Relaxed structures from a DFT study of SiH2I adsorbed on Ni-terminated δ-Ni2Si(100) (axes b < a < c)

They can include metastable forms and reference structures, such as a clean host or a free molecule. Learned potentials proposed many of the starting structures, and made any amorphous part.

A slab (H2INi48Si25), relaxed in rev-vdW-DF2 with the first 32 atoms held:
76
Lattice="10.2355 0 0 -0.551 10.2207 0 0 0 22.5" pbc="T T F"
Ni 0.311 1.679 6
Ni 7.85 4.234 6
Ni 5.154 6.789 6
Ni 2.457 9.344 6
Ni 4.737 0.949 6.646
Ni 2.041 3.504 6.646
Ni 9.58 6.059 6.646
Ni 6.883 8.614 6.646
Si 9.008 0.055 6.872
Si 6.311 2.61 6.872
Si 3.615 5.165 6.872
Si 0.918 7.72 6.872
Si 2.542 1.332 7.232
Si -0.155 3.887 7.232
Si 7.384 6.443 7.232
Si 4.687 8.998 7.232
Ni 8.507 2.226 7.459
Ni 5.81 4.782 7.459
Ni 3.114 7.337 7.459
Ni 0.417 9.892 7.459
Ni 6.777 0.401 8.104
Ni 4.081 2.956 8.104
Ni 1.384 5.511 8.104
Ni 8.923 8.067 8.104
Ni 0.762 2.154 8.508
Ni 8.3 4.709 8.508
Ni 5.604 7.264 8.508
Ni 2.907 9.819 8.508
Ni 9.268 0.329 9.154
Ni 6.571 2.884 9.154
Ni 3.874 5.439 9.154
Ni 1.178 7.994 9.154
Si 4.991 1.228 9.343
Si 2.301 3.778 9.347
Si 9.844 6.327 9.343
Si 7.141 8.887 9.322
Si 8.733 2.47 9.78
Si 6.037 5.015 9.787
Si 3.335 7.575 9.787
Si 0.648 10.131 9.78
Ni 2.778 1.58 9.933
Ni 0.08 4.137 9.933
Ni 7.619 6.693 9.915
Ni 4.924 9.246 9.915
Ni 4.502 3.402 10.544
Ni 1.806 5.956 10.544
Ni 7.171 0.864 10.565
Ni 9.364 8.485 10.565
Ni 0.354 1.723 11.038
Ni 7.888 4.266 11.046
Ni 5.167 6.803 11.038
Ni 2.487 9.384 11.046
Ni 4.732 0.932 11.584
Ni 2.024 3.486 11.575
Ni 9.564 6.053 11.584
Ni 6.829 8.557 11.565
Si 8.987 0.032 11.931
Ni 8.482 2.212 12.238
Ni 5.783 4.746 12.242
Si 7.382 6.377 12.215
Ni 3.079 7.308 12.242
Si 4.622 8.992 12.215
Ni 0.404 9.866 12.238
Si 2.531 1.32 12.261
Si 6.239 2.538 12.291
Si -0.166 3.876 12.261
Si 3.55 5.097 12.277
Si 0.85 7.644 12.291
Ni 4.037 2.923 12.909
Ni 1.353 5.466 12.909
Ni 6.773 0.337 12.962
Ni 8.859 8.059 12.962
Si 6.995 8.732 13.986
H 7.294 0.075 14.489
H 8.57 8.565 14.489
I 5.7 7.366 15.597

A slab (H2INi48Si25), relaxed in rev-vdW-DF2 with the first 32 atoms held:
76
Lattice="10.2355 0 0 -0.551 10.2207 0 0 0 22.5" pbc="T T F"
Ni 0.311 1.679 6
Ni 7.85 4.234 6
Ni 5.154 6.789 6
Ni 2.457 9.344 6
Ni 4.737 0.949 6.646
Ni 2.041 3.504 6.646
Ni 9.58 6.059 6.646
Ni 6.883 8.614 6.646
Si 9.008 0.055 6.872
Si 6.311 2.61 6.872
Si 3.615 5.165 6.872
Si 0.918 7.72 6.872
Si 2.542 1.332 7.232
Si -0.155 3.887 7.232
Si 7.384 6.443 7.232
Si 4.687 8.998 7.232
Ni 8.507 2.226 7.459
Ni 5.81 4.782 7.459
Ni 3.114 7.337 7.459
Ni 0.417 9.892 7.459
Ni 6.777 0.401 8.104
Ni 4.081 2.956 8.104
Ni 1.384 5.511 8.104
Ni 8.923 8.067 8.104
Ni 0.762 2.154 8.508
Ni 8.3 4.709 8.508
Ni 5.604 7.264 8.508
Ni 2.907 9.819 8.508
Ni 9.268 0.329 9.154
Ni 6.571 2.884 9.154
Ni 3.874 5.439 9.154
Ni 1.178 7.994 9.154
Si 4.994 1.219 9.321
Si 2.293 3.779 9.332
Si 9.837 6.335 9.346
Si 7.147 8.881 9.338
Si 8.741 2.466 9.78
Si 6.04 5.026 9.78
Si 3.342 7.576 9.784
Si 0.641 10.131 9.788
Ni 2.779 1.578 9.92
Ni 0.08 4.138 9.928
Ni 7.619 6.692 9.933
Ni 4.921 9.249 9.924
Ni 1.797 5.967 10.538
Ni 9.347 8.511 10.543
Ni 7.222 0.812 10.559
Ni 4.476 3.43 10.568
Ni 0.345 1.72 11.043
Ni 7.89 4.28 11.039
Ni 2.478 9.367 11.045
Ni 5.191 6.806 11.054
Ni 4.684 0.917 11.567
Ni 2.031 3.48 11.57
Ni 9.562 6.044 11.576
Ni 6.868 8.607 11.577
Si 6.305 2.587 11.895
Si 2.482 1.33 12.234
Ni 8.5 2.2 12.236
Si 3.542 5.105 12.176
Ni 3.084 7.311 12.238
Si 4.687 8.938 12.221
Ni 0.387 9.863 12.237
Si -0.163 3.876 12.26
Ni 5.791 4.761 12.287
Si 7.37 6.431 12.261
Si 0.851 7.652 12.293
Si 8.394 10.198 12.283
Ni 6.718 0.397 12.95
Ni 1.351 5.474 12.894
Ni 8.889 8.023 12.908
Ni 4.098 2.874 12.974
Si 4.866 1.024 14.027
H 6.456 0.766 14.493
H 4.062 0.19 14.964
I 4.758 3.394 15.368

A slab (H2INi48Si25), relaxed in rev-vdW-DF2 with the first 32 atoms held:
76
Lattice="10.2355 0 0 -0.551 10.2207 0 0 0 22.5" pbc="T T F"
Ni 0.311 1.679 6
Ni 7.85 4.234 6
Ni 5.154 6.789 6
Ni 2.457 9.344 6
Ni 4.737 0.949 6.646
Ni 2.041 3.504 6.646
Ni 9.58 6.059 6.646
Ni 6.883 8.614 6.646
Si 9.008 0.055 6.872
Si 6.311 2.61 6.872
Si 3.615 5.165 6.872
Si 0.918 7.72 6.872
Si 2.542 1.332 7.232
Si -0.155 3.887 7.232
Si 7.384 6.443 7.232
Si 4.687 8.998 7.232
Ni 8.507 2.226 7.459
Ni 5.81 4.782 7.459
Ni 3.114 7.337 7.459
Ni 0.417 9.892 7.459
Ni 6.777 0.401 8.104
Ni 4.081 2.956 8.104
Ni 1.384 5.511 8.104
Ni 8.923 8.067 8.104
Ni 0.762 2.154 8.508
Ni 8.3 4.709 8.508
Ni 5.604 7.264 8.508
Ni 2.907 9.819 8.508
Ni 9.268 0.329 9.154
Ni 6.571 2.884 9.154
Ni 3.874 5.439 9.154
Ni 1.178 7.994 9.154
Si 4.989 1.209 9.294
Si 2.289 3.787 9.332
Si 7.148 8.872 9.35
Si 9.834 6.335 9.368
Si 8.757 2.476 9.764
Si 6.051 5.04 9.756
Si 3.346 7.583 9.793
Si 0.649 10.14 9.789
Ni 2.778 1.594 9.912
Ni 0.082 4.141 9.944
Ni 4.93 9.241 9.93
Ni 7.619 6.689 9.97
Ni 7.272 0.825 10.546
Ni 1.788 5.976 10.533
Ni 9.361 8.503 10.534
Ni 4.478 3.467 10.57
Ni 7.871 4.231 11.02
Ni 2.502 9.405 11.042
Ni 0.3 1.717 11.072
Ni 5.185 6.765 11.065
Ni 4.712 0.933 11.521
Ni 2.037 3.476 11.567
Ni 9.54 6.018 11.605
Ni 6.833 8.594 11.591
Si 6.28 2.56 11.825
Si 2.525 1.318 12.245
Si 3.56 5.12 12.196
Ni 3.077 7.336 12.216
Ni 0.402 9.86 12.228
Si 8.4 10.199 12.161
Si -0.16 3.864 12.276
Si 7.35 6.418 12.323
Si 0.834 7.639 12.296
Si 4.675 9.007 12.277
Ni 8.488 2.217 12.427
Ni 5.816 4.731 12.389
Ni 6.744 0.426 12.935
Ni 1.37 5.47 12.886
Ni 8.873 8.041 12.886
Ni 4.065 2.906 12.968
Si 5.562 3.81 14.391
H 4.269 2.755 14.562
I 7.471 1.976 14.919
H 5.505 4.461 15.74

A slab (H2INi48Si25), relaxed in rev-vdW-DF2 with the first 32 atoms held:
76
Lattice="10.2355 0 0 -0.551 10.2207 0 0 0 22.5" pbc="T T F"
Ni 0.311 1.679 6
Ni 7.85 4.234 6
Ni 5.154 6.789 6
Ni 2.457 9.344 6
Ni 4.737 0.949 6.646
Ni 2.041 3.504 6.646
Ni 9.58 6.059 6.646
Ni 6.883 8.614 6.646
Si 9.008 0.055 6.872
Si 6.311 2.61 6.872
Si 3.615 5.165 6.872
Si 0.918 7.72 6.872
Si 2.542 1.332 7.232
Si -0.155 3.887 7.232
Si 7.384 6.443 7.232
Si 4.687 8.998 7.232
Ni 8.507 2.226 7.459
Ni 5.81 4.782 7.459
Ni 3.114 7.337 7.459
Ni 0.417 9.892 7.459
Ni 6.777 0.401 8.104
Ni 4.081 2.956 8.104
Ni 1.384 5.511 8.104
Ni 8.923 8.067 8.104
Ni 0.762 2.154 8.508
Ni 8.3 4.709 8.508
Ni 5.604 7.264 8.508
Ni 2.907 9.819 8.508
Ni 9.268 0.329 9.154
Ni 6.571 2.884 9.154
Ni 3.874 5.439 9.154
Ni 1.178 7.994 9.154
Si 2.292 3.764 9.252
Si 9.829 6.345 9.339
Si 7.141 8.89 9.348
Si 5.006 1.215 9.352
Si 8.729 2.466 9.794
Si 6.054 5.019 9.778
Si 3.337 7.589 9.78
Si 0.645 10.126 9.793
Ni 2.779 1.568 9.903
Ni 0.075 4.143 9.879
Ni 7.621 6.696 9.936
Ni 4.923 9.25 9.941
Ni 7.203 0.845 10.546
Ni 9.34 8.517 10.545
Ni 4.531 3.353 10.559
Ni 1.755 5.99 10.58
Ni 5.199 6.84 11.028
Ni 0.335 1.702 11.066
Ni 7.891 4.286 11.059
Ni 2.499 9.374 11.06
Ni 2.013 3.475 11.457
Ni 4.704 0.95 11.599
Ni 9.59 6.032 11.584
Ni 6.87 8.602 11.581
Si 3.601 5.15 11.803
Si 2.519 1.328 12.225
Ni 8.464 2.21 12.242
Si -0.162 3.855 12.173
Ni 5.794 4.766 12.242
Ni 0.4 9.857 12.241
Si 6.221 2.543 12.308
Si 7.378 6.435 12.263
Ni 3.105 7.315 12.272
Si 0.864 7.636 12.283
Si 4.678 8.991 12.268
Si 8.396 10.216 12.283
Ni 6.745 0.366 12.909
Ni 8.894 8.035 12.902
Ni 3.984 3.001 12.968
Ni 1.444 5.401 13
Si 3.309 4.775 14.204
H 3.655 3.163 14.528
H 4.066 5.535 15.235
I 0.919 4.828 15.441

A slab (H2INi48Si25), relaxed in rev-vdW-DF2 with the first 32 atoms held:
76
Lattice="10.2355 0 0 -0.551 10.2207 0 0 0 22.5" pbc="T T F"
Ni 0.311 1.679 6
Ni 7.85 4.234 6
Ni 5.154 6.789 6
Ni 2.457 9.344 6
Ni 4.737 0.949 6.646
Ni 2.041 3.504 6.646
Ni 9.58 6.059 6.646
Ni 6.883 8.614 6.646
Si 9.008 0.055 6.872
Si 6.311 2.61 6.872
Si 3.615 5.165 6.872
Si 0.918 7.72 6.872
Si 2.542 1.332 7.232
Si -0.155 3.887 7.232
Si 7.384 6.443 7.232
Si 4.687 8.998 7.232
Ni 8.507 2.226 7.459
Ni 5.81 4.782 7.459
Ni 3.114 7.337 7.459
Ni 0.417 9.892 7.459
Ni 6.777 0.401 8.104
Ni 4.081 2.956 8.104
Ni 1.384 5.511 8.104
Ni 8.923 8.067 8.104
Ni 0.762 2.154 8.508
Ni 8.3 4.709 8.508
Ni 5.604 7.264 8.508
Ni 2.907 9.819 8.508
Ni 9.268 0.329 9.154
Ni 6.571 2.884 9.154
Ni 3.874 5.439 9.154
Ni 1.178 7.994 9.154
Si 9.824 6.317 9.247
Si 2.311 3.768 9.349
Si 7.132 8.898 9.349
Si 4.998 1.224 9.353
Si 8.736 2.461 9.797
Si 6.032 5.022 9.797
Si 3.358 7.575 9.777
Si 0.642 10.149 9.777
Ni 2.78 1.584 9.94
Ni 0.086 4.124 9.901
Ni 7.607 6.696 9.901
Ni 4.926 9.249 9.94
Ni 7.196 0.85 10.546
Ni 4.507 3.399 10.546
Ni 1.855 5.902 10.564
Ni 9.287 8.558 10.564
Ni 2.505 9.395 11.024
Ni 0.356 1.698 11.07
Ni 7.879 4.264 11.064
Ni 5.171 6.834 11.07
Ni 9.554 6.032 11.449
Ni 4.724 0.935 11.585
Ni 2.012 3.505 11.597
Ni 6.885 8.585 11.597
Si 0.907 7.708 11.728
Ni 8.488 2.19 12.237
Si -0.177 3.881 12.221
Ni 5.775 4.761 12.237
Si 7.379 6.42 12.221
Si 2.532 1.323 12.268
Si 6.25 2.545 12.287
Si 3.532 5.106 12.307
Ni 3.077 7.332 12.287
Si 4.679 8.987 12.268
Ni 0.414 9.855 12.287
Si 8.402 10.19 12.307
Ni 6.747 0.365 12.909
Ni 4.047 2.924 12.909
Ni 1.282 5.546 12.967
Ni 8.963 7.967 12.967
Si 0.58 7.363 14.109
H 0.799 5.743 14.492
H 9.186 7.495 14.492
I 1.729 8.575 15.928

A slab (H2INi48Si25), relaxed in rev-vdW-DF2 with the first 32 atoms held:
76
Lattice="10.2355 0 0 -0.551 10.2207 0 0 0 22.5" pbc="T T F"
Ni 0.311 1.679 6
Ni 7.85 4.234 6
Ni 5.154 6.789 6
Ni 2.457 9.344 6
Ni 4.737 0.949 6.646
Ni 2.041 3.504 6.646
Ni 9.58 6.059 6.646
Ni 6.883 8.614 6.646
Si 9.008 0.055 6.872
Si 6.311 2.61 6.872
Si 3.615 5.165 6.872
Si 0.918 7.72 6.872
Si 2.542 1.332 7.232
Si -0.155 3.887 7.232
Si 7.384 6.443 7.232
Si 4.687 8.998 7.232
Ni 8.507 2.226 7.459
Ni 5.81 4.782 7.459
Ni 3.114 7.337 7.459
Ni 0.417 9.892 7.459
Ni 6.777 0.401 8.104
Ni 4.081 2.956 8.104
Ni 1.384 5.511 8.104
Ni 8.923 8.067 8.104
Ni 0.762 2.154 8.508
Ni 8.3 4.709 8.508
Ni 5.604 7.264 8.508
Ni 2.907 9.819 8.508
Ni 9.268 0.329 9.154
Ni 6.571 2.884 9.154
Ni 3.874 5.439 9.154
Ni 1.178 7.994 9.154
Si 2.305 3.768 9.347
Si 9.837 6.326 9.304
Si 7.134 8.891 9.327
Si 4.992 1.226 9.356
Si 0.662 10.152 9.734
Si 8.741 2.465 9.787
Si 6.04 5.025 9.785
Si 3.349 7.582 9.781
Ni 2.779 1.585 9.948
Ni 0.079 4.135 9.934
Ni 7.633 6.701 9.917
Ni 4.921 9.248 9.933
Ni 7.171 0.867 10.531
Ni 4.504 3.402 10.54
Ni 1.835 5.911 10.552
Ni 9.364 8.588 10.597
Ni 7.874 4.266 11.041
Ni 5.195 6.831 11.042
Ni 2.435 9.399 11.047
Ni 0.354 1.617 11.078
Ni 9.53 6.04 11.546
Ni 4.709 0.912 11.589
Ni 2.004 3.48 11.588
Ni 6.893 8.594 11.565
Si 0.916 7.707 11.881
Si 8.961 0.005 12.114
Ni 8.474 2.207 12.218
Si -0.161 3.832 12.239
Ni 5.784 4.742 12.234
Si 7.311 6.44 12.229
Ni 3.112 7.314 12.214
Si 2.512 1.3 12.285
Si 6.235 2.528 12.292
Si 3.558 5.083 12.252
Si 4.69 8.978 12.267
Ni 0.409 9.843 12.549
Ni 6.767 0.355 12.886
Ni 4.038 2.908 12.897
Ni 1.353 5.522 12.941
Ni 8.924 7.929 13.024
Si 9.666 6.021 13.938
H 1.016 5.962 14.47
H 8.949 5.259 15.007
I -0.251 9.193 14.969
